Relaxed surfaces of DySBr (Pmmn)

Miller indices refer to the conventional cell with roughly a = 4.0 Å, b = 5.3 Å, c = 8.1 Å. A slab's termination, or an adsorbate's site, needn't be the most stable one. Unless it was free, the lattice is the bulk crystal's, which may come from another functional.

A (001) slab (4 Br, 4 Dy and 4 S atoms), relaxed in r2SCAN+rVV10:
12
Lattice="4.048 0 0 0 5.3501 0 0 0 29.4692" pbc="T T F"
Br 3.036 4.013 7.647
Dy 1.012 4.013 9.591
S 1.012 1.338 10.029
S 3.036 4.013 11.433
Dy 3.036 1.338 11.867
Br 1.012 1.338 13.804
Br 3.036 4.013 15.665
Dy 1.012 4.013 17.602
S 1.012 1.338 18.036
S 3.036 4.013 19.44
Dy 3.036 1.338 19.878
Br 1.012 1.338 21.822
